Relaxed point defects in ScInSe2 (P63/mmc)

Each is one defect in a periodic cell, named by the atoms that it adds and removes. Nearby atoms may have rearranged, and its site needn't be the most stable one. Unless it was free, the lattice is the bulk crystal's, which may come from another functional.

In in place of one Se atom (In15Sc14Se27, charge -1, atomic moments summing to 1.1 μB), relaxed in r2SCAN+rVV10:
56
Lattice="-7.7526 6.7139 0 -9.6907 -3.357 0 -1.9381 3.357 15.3021" pbc="T T T"
Se -15.505 2.19 1.433
Se -11.64 2.241 1.447
Se -7.739 2.229 1.425
Se -3.898 2.24 1.436
Se -9.667 5.536 1.419
Se -5.793 -1.114 1.462
In -9.72 -1.15 2.224
In -15.215 4.278 3.617
In -2.295 0.981 3.659
In -9.77 1.428 3.736
In -5.614 1.221 3.86
In -13.583 1.449 3.886
In -7.954 4.293 3.865
In -11.674 4.789 3.865
Se -9.681 -1.126 6.179
Se -11.613 2.228 6.159
Se -7.735 2.226 6.192
Se -3.859 2.241 6.178
Se -13.57 5.606 6.16
Se -9.671 5.59 6.201
Se -5.832 5.584 6.176
Sc -11.599 -0.018 7.656
Sc -7.775 -0.013 7.663
Sc -13.571 3.35 7.66
Sc -9.676 3.36 7.69
Sc -5.805 3.357 7.689
Sc -11.636 6.717 7.685
Sc -7.745 6.741 7.677
Se -13.551 1.127 9.202
Se -9.694 1.124 9.214
Se -5.814 1.12 9.231
Se -15.496 4.48 9.229
Se -11.636 4.466 9.208
Se -7.744 4.484 9.233
Se -9.692 7.83 9.244
In -3.873 2.271 11.442
In -17.435 5.63 11.438
In -9.707 5.564 11.442
In -5.766 5.583 11.424
In -11.631 2.232 11.471
In -7.778 2.222 11.458
In -13.545 5.589 11.453
Se -7.746 4.447 13.707
Se -15.484 4.465 13.702
Se -13.564 7.826 13.696
Se -9.679 7.835 13.681
Se -9.708 1.128 13.758
Se -11.633 4.423 13.75
Se -3.837 4.49 13.779
Sc -5.793 3.351 15.243
Sc -15.505 6.707 15.249
Sc -11.62 6.682 15.224
Sc -7.757 6.692 15.221
Sc -13.603 3.372 15.264
Sc -9.67 3.361 15.269
Sc -9.676 10.028 15.27

In in place of one Se atom (In15Sc14Se27, charge -3), loosely relaxed in r2SCAN+rVV10:
56
Lattice="-7.7526 6.7139 0 -9.6907 -3.357 0 -1.9381 3.357 15.3021" pbc="T T T"
Sc -11.578 -0.042 0.049
Sc -9.688 -3.322 0.083
Sc -7.795 -0.024 0.067
Se -15.474 2.157 1.399
Se -3.92 2.22 1.375
Se -11.661 2.253 1.44
Se -7.71 2.283 1.383
Se -9.721 5.514 1.416
Se -5.769 -1.105 1.452
In -9.673 -1.134 2.143
In -2.191 0.969 3.489
In -9.664 1.436 3.502
In -15.262 4.277 3.499
In -5.378 1.193 3.878
In -13.7 1.519 3.903
In -8.07 4.204 3.911
In -11.727 4.567 3.886
Se -9.683 -1.131 6.206
Se -11.626 2.231 6.21
Se -13.567 5.613 6.209
Se -9.677 5.592 6.235
Se -7.718 2.234 6.255
Se -3.875 2.255 6.271
Se -5.832 5.574 6.263
Sc -11.598 -0.016 7.687
Sc -7.785 -0.013 7.686
Sc -13.567 3.356 7.7
Sc -9.676 3.362 7.71
Sc -11.636 6.722 7.716
Sc -7.752 6.745 7.711
Sc -5.815 3.359 7.758
Se -9.7 1.131 9.246
Se -11.631 4.473 9.25
Se -13.539 1.133 9.258
Se -5.819 1.106 9.281
Se -15.503 4.483 9.272
Se -7.759 4.486 9.297
Se -9.694 7.834 9.287
In -11.63 2.247 11.534
In -7.806 2.204 11.488
In -3.876 2.263 11.466
In -17.426 5.642 11.507
In -13.546 5.567 11.471
In -9.722 5.585 11.507
In -5.764 5.584 11.496
Se -7.774 4.437 13.684
Se -15.459 4.474 13.7
Se -13.578 7.819 13.671
Se -9.696 7.86 13.68
Se -9.722 1.13 13.783
Se -11.63 4.436 13.751
Se -3.838 4.468 13.767
Sc -5.817 3.346 15.204
Sc -15.508 6.697 15.241
Sc -11.621 6.699 15.207
Sc -7.748 6.705 15.153

In in place of one Se atom (In15Sc14Se27, charge +2, atomic moments summing to 0.5 μB), loosely relaxed in r2SCAN+rVV10:
56
Lattice="-7.7526 6.7139 0 -9.6907 -3.357 0 -1.9381 3.357 15.3021" pbc="T T T"
Sc -3.839 -0.037 0.002
Se -7.746 2.107 1.448
Se -5.883 -1.15 1.497
Se -11.628 2.132 1.457
Se -15.546 2.22 1.5
Se -3.811 2.238 1.493
Se -9.66 5.561 1.499
In -9.676 -0.426 2.24
In -13.574 1.091 3.736
In -7.843 4.528 3.724
In -5.805 1.09 3.751
In -11.545 4.512 3.754
In -9.668 1.834 4.107
In -15.595 4.466 4.146
In -1.855 1.193 4.157
Se -11.625 2.189 6.147
Se -3.836 2.201 6.083
Se -13.606 5.562 6.077
Se -9.679 5.596 6.104
Se -5.825 5.605 6.096
Se -9.68 -1.129 6.203
Se -7.736 2.194 6.151
Sc -13.579 3.349 7.646
Sc -5.799 3.346 7.63
Sc -11.636 6.685 7.631
Sc -11.63 -0.031 7.691
Sc -7.739 -0.013 7.696
Sc -9.688 3.338 7.677
Sc -7.753 6.698 7.694
Se -13.577 1.101 9.151
Se -9.694 1.121 9.203
Se -5.793 1.122 9.167
Se -15.499 4.462 9.212
Se -11.639 4.461 9.162
Se -7.728 4.45 9.186
Se -9.725 7.792 9.203
In -7.741 2.192 11.42
In -9.708 5.544 11.361
In -17.501 5.618 11.382
In -13.547 5.61 11.434
In -5.758 5.569 11.376
In -11.653 2.212 11.455
In -3.905 2.245 11.471
Se -11.633 4.419 13.727
Se -15.566 4.487 13.666
Se -7.664 4.472 13.695
Se -9.694 7.754 13.7
Se -9.74 1.086 13.767
Se -3.83 4.443 13.802
Se -13.576 7.802 13.765
Sc -13.708 3.399 15.089
Sc -9.553 3.383 15.085
Sc -9.686 9.88 15.186
Sc -11.65 6.647 15.254
Sc -15.544 6.716 15.268
Sc -7.736 6.686 15.274

In in place of one Se atom (In15Sc14Se27, charge -2, atomic moments summing to 0.6 μB), relaxed in r2SCAN+rVV10:
56
Lattice="-7.7526 6.7139 0 -9.6907 -3.357 0 -1.9381 3.357 15.3021" pbc="T T T"
Sc -9.664 -3.342 0.011
Se -5.775 -1.097 1.436
Se -15.487 2.168 1.401
Se -7.712 2.236 1.411
Se -3.881 2.225 1.41
Se -11.658 2.263 1.428
Se -9.67 5.558 1.425
In -9.645 -1.091 2.178
In -15.19 4.285 3.531
In -9.778 1.485 3.64
In -2.182 1.074 3.701
In -5.579 1.223 3.839
In -13.693 1.499 3.861
In -8.055 4.266 3.861
In -11.719 4.571 3.855
Se -9.692 -1.138 6.191
Se -11.632 2.223 6.186
Se -7.733 2.218 6.197
Se -3.862 2.238 6.206
Se -13.575 5.605 6.181
Se -9.683 5.587 6.204
Se -5.84 5.578 6.217
Sc -11.601 -0.025 7.675
Sc -7.785 -0.018 7.667
Sc -13.58 3.351 7.678
Sc -9.683 3.351 7.688
Sc -5.819 3.353 7.698
Sc -11.643 6.715 7.693
Sc -7.756 6.735 7.692
Se -13.554 1.119 9.22
Se -9.698 1.126 9.231
Se -5.824 1.11 9.235
Se -15.505 4.48 9.245
Se -11.635 4.467 9.22
Se -7.757 4.474 9.248
Se -9.702 7.823 9.26
In -7.773 2.213 11.45
In -5.774 5.58 11.449
In -11.635 2.247 11.482
In -3.881 2.253 11.458
In -17.435 5.619 11.472
In -13.548 5.59 11.464
In -9.703 5.581 11.473
Se -9.703 1.129 13.74
Se -11.62 4.449 13.74
Se -7.751 4.44 13.691
Se -15.463 4.465 13.696
Se -13.556 7.823 13.688
Se -9.68 7.847 13.681
Se -3.835 4.476 13.751
Sc -5.788 3.354 15.221
Sc -15.504 6.705 15.233
Sc -11.609 6.709 15.226
Sc -7.74 6.692 15.183
Sc -13.538 3.349 15.291
Sc -9.69 3.337 15.289

In in place of one Sc atom (In15Sc13Se28, charge -2), loosely relaxed in r2SCAN+rVV10:
56
Lattice="-7.7526 6.7139 0 -9.6907 -3.357 0 -1.9381 3.357 15.3021" pbc="T T T"
In -9.689 -3.356 -0.002
Sc -7.754 0.022 0.01
Sc -3.866 0.002 0.019
Sc -5.801 3.365 0.047
Se -5.843 -1.117 1.532
Se -11.645 2.22 1.46
Se -9.69 -0.969 1.59
Se -15.358 2.176 1.645
Se -3.84 2.202 1.553
Se -7.731 2.272 1.55
Se -9.813 5.485 1.632
In -13.476 1.111 3.737
In -9.723 1.191 3.725
In -11.683 4.327 3.719
In -1.871 1.131 3.774
In -15.498 4.482 3.756
In -7.785 4.513 3.769
In -5.816 1.108 3.889
Se -9.69 -1.087 6.121
Se -7.751 2.232 6.107
Se -3.847 2.227 6.119
Se -13.578 5.589 6.129
Se -9.708 5.58 6.077
Se -5.783 5.596 6.088
Se -11.632 2.225 6.194
Sc -9.689 3.36 7.649
Sc -5.804 3.363 7.622
Sc -11.629 6.706 7.635
Sc -7.756 6.719 7.601
Sc -11.623 -0.001 7.698
Sc -7.75 0.01 7.661
Sc -13.573 3.355 7.677
Se -7.745 4.493 9.104
Se -13.595 1.122 9.21
Se -9.668 1.138 9.221
Se -5.8 1.128 9.168
Se -15.531 4.49 9.181
Se -11.627 4.487 9.191
Se -9.69 7.804 9.177
In -13.562 5.611 11.412
In -11.591 2.203 11.545
In -3.882 2.234 11.536
In -17.51 5.587 11.512
In -7.698 2.392 11.574
In -9.656 5.523 11.576
In -5.902 5.606 11.568
Se -9.566 1.23 13.667
Se -11.649 4.446 13.748
Se -15.542 4.515 13.747
Se -4.021 4.543 13.654
Se -9.683 7.684 13.709
Se -7.733 4.502 13.84
Se -13.538 7.836 13.768
Sc -13.577 3.351 15.257
Sc -15.512 6.716 15.281
Sc -11.624 6.697 15.287

In in place of one Sc atom (In15Sc13Se28, charge -1, atomic moments summing to 0.6 μB), relaxed in r2SCAN+rVV10:
56
Lattice="-7.7526 6.7139 0 -9.6907 -3.357 0 -1.9381 3.357 15.3021" pbc="T T T"
Sc -7.754 0.021 0.007
Sc -3.882 -0.001 0.007
Sc -5.8 3.354 0.026
Se -5.833 -1.119 1.534
Se -11.634 2.228 1.505
Se -3.856 2.215 1.54
Se -7.737 2.258 1.543
Se -9.696 -1.035 1.562
Se -15.425 2.205 1.592
Se -9.759 5.539 1.582
In -13.524 1.107 3.771
In -9.693 1.146 3.761
In -1.903 1.136 3.806
In -11.628 4.412 3.756
In -15.504 4.483 3.783
In -7.763 4.494 3.793
In -5.815 1.11 3.897
Se -9.688 -1.102 6.121
Se -11.624 2.228 6.147
Se -7.749 2.236 6.116
Se -3.864 2.234 6.122
Se -13.571 5.593 6.117
Se -9.694 5.585 6.096
Se -5.799 5.59 6.1
Sc -9.689 3.359 7.649
Sc -5.81 3.364 7.646
Sc -11.629 6.71 7.641
Sc -7.755 6.717 7.622
Sc -11.624 0.001 7.677
Sc -7.751 0.006 7.657
Sc -13.568 3.354 7.653
Se -13.58 1.128 9.199
Se -9.684 1.133 9.203
Se -5.808 1.124 9.181
Se -15.515 4.483 9.177
Se -11.629 4.482 9.183
Se -7.755 4.49 9.152
Se -9.691 7.82 9.179
In -13.564 5.606 11.402
In -11.615 2.224 11.512
In -3.875 2.235 11.514
In -7.749 2.306 11.54
In -17.474 5.582 11.488
In -9.686 5.57 11.538
In -5.853 5.61 11.533
Se -9.62 1.179 13.717
Se -3.953 4.514 13.708
Se -9.682 7.752 13.737
Se -15.521 4.501 13.759
Se -11.642 4.46 13.756
Se -7.744 4.489 13.795
Se -13.546 7.836 13.764
In -11.626 0.001 15.3
Sc -13.579 3.363 15.274
Sc -15.495 6.718 15.292
Sc -11.625 6.697 15.292
